Relaxed point defects in InSiTe3 (P-31m)

Each is one defect in a periodic cell, named by the atoms that it adds and removes. Nearby atoms may have rearranged, and its site needn't be the most stable one. Unless it was free, the lattice is the bulk crystal's, which may come from another functional.

One Te vacancy (In12Si12Te35), relaxed in HSE06+D3(BJ):
59
Lattice="-10.449 -6.0327 0 10.449 -6.0327 0 0 0 13.8309" pbc="T T T"
In -0.06 -8.068 0.027
In -0.06 -3.998 0.027
In 7.043 -7.99 0.053
In 7.043 -4.076 0.053
Si -3.536 -6.033 1.11
Si 3.476 -6.033 1.144
Si -10.012 -6.033 1.471
Te -4.772 -8.062 1.846
Te -4.772 -4.003 1.846
Te -1.152 -10.071 1.879
Te 2.281 -8.104 1.863
Te -1.173 -6.033 1.879
Te 5.83 -6.033 1.918
Te 2.281 -3.962 1.863
Te -1.152 -1.995 1.879
Te 1.173 -10.02 5.006
Te -2.336 -8.087 4.999
Te 4.651 -8.09 5.035
Te -5.911 -6.033 5.01
Te 1.104 -6.033 5.016
Te 8.053 -6.033 5.033
Te -2.336 -3.978 4.999
Te 4.651 -3.975 5.035
Te 1.173 -2.046 5.006
Si -3.531 -6.033 5.737
Si 3.473 -6.033 5.777
Si 10.43 -6.033 5.758
In 3.454 -10.053 6.912
In -3.49 -10.039 6.904
In -0.016 -8.048 6.879
In -0.016 -4.017 6.879
In -3.49 -2.026 6.904
In 3.454 -2.013 6.912
Si -3.51 -6.033 8.029
Si 3.477 -6.033 8.07
Si 10.438 -6.033 8.05
Te -1.173 -9.997 8.791
Te -4.69 -8.083 8.786
Te 2.275 -8.083 8.799
Te -8.093 -6.033 8.793
Te -1.133 -6.033 8.758
Te 5.868 -6.033 8.778
Te -4.69 -3.982 8.786
Te 2.275 -3.983 8.799
Te -1.173 -2.068 8.791
Te -2.334 -8.101 11.931
Te 4.764 -7.994 11.892
Te 4.764 -4.072 11.892
Te -2.334 -3.965 11.931
Te 1.19 -10.044 12.032
Te -5.9 -6.033 11.954
Te 1.071 -6.033 11.97
Te 8.216 -6.033 12.013
Te 1.19 -2.022 12.032
Si -3.503 -6.033 12.648
Si 3.451 -6.033 12.682
Si -10.381 -6.033 13.019
In 3.578 -9.869 13.665
In 3.578 -2.196 13.665
